Relaxed structures: Pm-3m PrHg(100) on P41212 MgAs4(100)

6 cells of PrHg(100) on 1 of MgAs4(100), with [011] along [010]; the film is strained by −0.2% and −2.4% in the plane and +2.2% along its normal. The learned potential PET-MAD placed the film on the substrate, for up to three pairs of terminations. DFT then relaxed up to 6 Å on each side of the interface, with the rest of the substrate held and the rest of the film rigid, and the same atoms of each slab alone.

The interface (72 As, 24 Hg, 18 Mg and 24 Pr atoms), relaxed in r2SCAN+rVV10:
138
Lattice="5.4005 0 0 0 15.8457 0 0 0 53.76" pbc="T T F"
As 3.163 13.802 7.157
Mg 1.707 11.593 7.361
As 2.862 9.39 7.878
As 0.354 0.22 8.401
As 4.816 12.487 8.361
As 2.418 14.98 9.164
Mg 1.173 8.073 9.422
As 5.264 2.165 9.529
As 3.48 10.894 9.703
As 4.889 5.956 9.842
As 0.485 13.808 10.142
As 1.848 3.292 10.385
As 0.074 10.016 10.779
Mg 4.325 0.043 11.134
As 3.167 7.163 11.051
As 0.377 4.742 11.746
Mg 1.678 11.896 11.77
As 2.805 1.98 12.187
As 4.465 8.673 12.496
As 3.265 13.885 12.64
As 2.162 5.942 12.883
As 0.946 0.746 13.12
As 2.577 9.904 13.298
As 5.04 12.63 13.706
Mg 3.766 3.961 13.826
Mg 1.066 7.923 14.394
As 2.34 15.1 14.514
As 5.277 1.98 14.922
As 3.646 11.138 15.099
As 4.862 5.942 15.336
As 0.538 13.865 15.583
As 1.754 3.215 15.82
As 0.124 9.903 15.998
As 3.061 7.177 16.406
Mg 4.334 0 16.526
Mg 1.634 11.884 17.094
As 0.361 4.708 17.214
As 2.824 1.981 17.622
As 4.455 8.669 17.8
As 3.238 13.865 18.036
As 2.162 5.942 18.284
As 0.946 0.746 18.521
As 2.577 9.904 18.698
As 5.04 12.63 19.106
Mg 3.766 3.961 19.226
Mg 1.066 7.923 19.794
As 2.34 15.1 19.915
As 5.277 1.98 20.322
As 3.646 11.138 20.5
As 4.862 5.942 20.737
As 0.538 13.865 20.984
As 1.754 3.215 21.221
As 0.124 9.903 21.399
As 3.061 7.177 21.806
Mg 4.334 0 21.927
Mg 1.634 11.884 22.494
As 0.361 4.708 22.615
As 2.824 1.981 23.022
As 4.455 8.669 23.2
As 3.238 13.865 23.437
As 2.162 5.942 23.684
As 0.946 0.746 23.921
As 2.577 9.904 24.099
As 5.04 12.63 24.506
Mg 3.766 3.961 24.627
Mg 1.066 7.923 25.195
As 2.34 15.1 25.315
As 5.277 1.98 25.723
As 3.646 11.138 25.9
As 4.797 5.983 26.204
As 0.579 13.831 26.389
As 1.744 3.269 26.53
As 0.074 9.845 26.836
Mg 4.35 15.801 27.206
As 3.017 7.199 27.389
Mg 1.622 11.729 27.917
As 0.415 4.736 28.011
As 2.848 1.945 28.223
As 3.279 13.74 28.583
As 4.512 8.625 28.736
As 0.891 0.974 29.232
As 2.114 5.934 29.298
Mg 3.817 3.917 29.697
As 2.601 9.787 29.762
As 5.037 12.613 29.825
As 2.296 15.118 30.323
As 0.342 2.599 31.068
As 3.693 11.259 31.355
As 0.456 14.094 31.631
Mg 4.17 0.493 31.733
Hg 0.606 6.06 32.202
Hg 3.038 8.214 32.154
Hg 3.26 3.2 32.649
Hg 0.806 10.796 32.646
Hg 1.271 0.662 33.236
Hg 3.302 13.871 33.162
Pr 0.684 3.454 34.371
Pr 3.469 5.963 34.386
Pr 3.425 10.891 34.416
Pr 0.748 8.329 34.598
Pr 0.634 13.643 34.678
Pr 3.619 0.654 35.111
Hg 3.38 3.421 36.511
Hg 0.828 5.811 36.555
Hg 3.409 8.444 36.558
Hg 0.787 11.047 36.597
Hg 3.365 13.594 36.627
Hg 0.864 0.553 36.767
Pr 3.466 0.537 38.545
Pr 0.765 3.178 38.545
Pr 3.466 5.819 38.545
Pr 0.765 8.46 38.545
Pr 3.466 11.101 38.545
Pr 0.765 13.742 38.545
Hg 0.765 0.537 40.5
Hg 3.466 3.178 40.5
Hg 0.765 5.819 40.5
Hg 3.466 8.46 40.5
Hg 0.765 11.101 40.5
Hg 3.466 13.742 40.5
Pr 3.466 0.534 42.494
Pr 0.766 3.175 42.494
Pr 3.466 5.816 42.494
Pr 0.766 8.457 42.494
Pr 3.466 11.098 42.494
Pr 0.766 13.739 42.494
Hg 0.767 0.531 44.618
Hg 3.467 3.172 44.618
Hg 0.767 5.813 44.618
Hg 3.467 8.454 44.618
Hg 0.767 11.095 44.618
Hg 3.467 13.736 44.618
Pr 3.468 0.525 46.472
Pr 0.768 3.166 46.472
Pr 3.468 5.807 46.472
Pr 0.768 8.448 46.472
Pr 3.468 11.089 46.472
Pr 0.768 13.73 46.472

The strained slab of Pm-3m PrHg(100) alone (24 Hg and 24 Pr atoms), relaxed in r2SCAN+rVV10:
48
Lattice="5.4005 0 0 0 15.8457 0 0 0 26.88" pbc="T T F"
Hg 0.752 0.531 6.659
Hg 3.452 3.172 6.659
Hg 0.752 5.813 6.659
Hg 3.452 8.454 6.659
Hg 0.752 11.095 6.659
Hg 3.452 13.736 6.659
Pr 3.453 0.531 8.494
Pr 0.753 3.172 8.494
Pr 3.453 5.813 8.494
Pr 0.753 8.454 8.494
Pr 3.453 11.095 8.494
Pr 0.753 13.736 8.494
Hg 0.752 0.534 10.474
Hg 3.452 3.175 10.474
Hg 0.752 5.816 10.474
Hg 3.452 8.457 10.474
Hg 0.752 11.098 10.474
Hg 3.452 13.739 10.474
Pr 3.451 0.535 12.433
Pr 0.751 3.177 12.433
Pr 3.451 5.817 12.433
Pr 0.751 8.458 12.433
Pr 3.451 11.099 12.433
Pr 0.751 13.74 12.433
Hg 0.751 0.535 14.387
Hg 3.451 3.177 14.387
Hg 0.751 5.817 14.387
Hg 3.451 8.458 14.387
Hg 0.751 11.099 14.387
Hg 3.451 13.74 14.387
Pr 3.452 0.533 16.382
Pr 0.752 3.174 16.382
Pr 3.452 5.815 16.382
Pr 0.752 8.456 16.382
Pr 3.452 11.096 16.382
Pr 0.752 13.737 16.382
Hg 0.753 0.53 18.506
Hg 3.453 3.171 18.506
Hg 0.753 5.812 18.506
Hg 3.453 8.452 18.506
Hg 0.753 11.093 18.506
Hg 3.453 13.734 18.506
Pr 3.454 0.524 20.359
Pr 0.753 3.165 20.359
Pr 3.454 5.806 20.359
Pr 0.753 8.446 20.359
Pr 3.454 11.087 20.359
Pr 0.753 13.728 20.359

The slab of P41212 MgAs4(100) alone (72 As and 18 Mg atoms), relaxed in r2SCAN+rVV10:
90
Lattice="5.4005 0 0 0 15.8457 0 0 0 40.32" pbc="T T F"
As 2.732 2.511 7.407
Mg 4.222 0.405 7.485
As 3.221 13.855 7.895
As 1.204 1.001 8.444
As 4.999 12.583 8.975
Mg 3.665 3.809 9.509
As 2.402 15.122 9.798
As 5.34 1.953 10.285
As 3.64 11.221 10.46
As 4.871 5.984 10.576
As 0.599 13.863 10.798
As 1.708 3.222 11.245
As 0.035 9.971 11.241
As 3.026 7.196 11.622
Mg 4.367 15.784 11.773
Mg 1.687 11.908 12.322
As 0.295 4.761 12.502
As 2.847 1.95 12.942
As 4.453 8.678 13.028
As 3.256 13.863 13.303
As 2.162 5.942 13.535
As 0.946 0.746 13.772
As 2.577 9.904 13.95
As 5.04 12.63 14.357
Mg 3.766 3.961 14.478
Mg 1.066 7.923 15.046
As 2.34 15.1 15.166
As 5.277 1.98 15.574
As 3.646 11.138 15.751
As 4.862 5.942 15.988
As 0.538 13.865 16.235
As 1.754 3.215 16.472
As 0.124 9.903 16.65
As 3.061 7.177 17.058
Mg 4.334 0 17.178
Mg 1.634 11.884 17.746
As 0.361 4.708 17.866
As 2.824 1.981 18.274
As 4.455 8.669 18.451
As 3.238 13.865 18.688
As 2.162 5.942 18.936
As 0.946 0.746 19.173
As 2.577 9.904 19.35
As 5.04 12.63 19.758
Mg 3.766 3.961 19.878
Mg 1.066 7.923 20.446
As 2.34 15.1 20.566
As 5.277 1.98 20.974
As 3.646 11.138 21.152
As 4.862 5.942 21.389
As 0.538 13.865 21.636
As 1.754 3.215 21.873
As 0.124 9.903 22.05
As 3.061 7.177 22.458
Mg 4.334 0 22.578
Mg 1.634 11.884 23.146
As 0.361 4.708 23.267
As 2.824 1.981 23.674
As 4.455 8.669 23.852
As 3.238 13.865 24.089
As 2.162 5.942 24.336
As 0.946 0.746 24.573
As 2.577 9.904 24.751
As 5.04 12.63 25.159
Mg 3.766 3.961 25.279
Mg 1.066 7.923 25.847
As 2.34 15.1 25.967
As 5.277 1.98 26.375
As 3.646 11.138 26.552
As 4.857 5.922 26.828
As 0.567 13.852 27.029
As 1.732 3.253 27.304
As 0.148 9.923 27.393
As 3.004 7.111 27.876
Mg 4.346 15.804 27.952
Mg 1.68 11.912 28.546
As 0.336 4.692 28.745
As 4.451 8.646 29.116
As 2.8 2.128 29.226
As 3.323 13.859 29.49
As 1.204 0.525 29.654
As 2.208 5.868 29.813
As 2.672 9.926 30.057
As 5.131 12.6 30.552
Mg 1.008 8.07 30.928
As 2.437 15.12 31.378
As 3.905 10.902 31.91
As 0.549 13.901 32.404
Mg 1.536 11.493 32.886
As 0.013 9.406 33.003
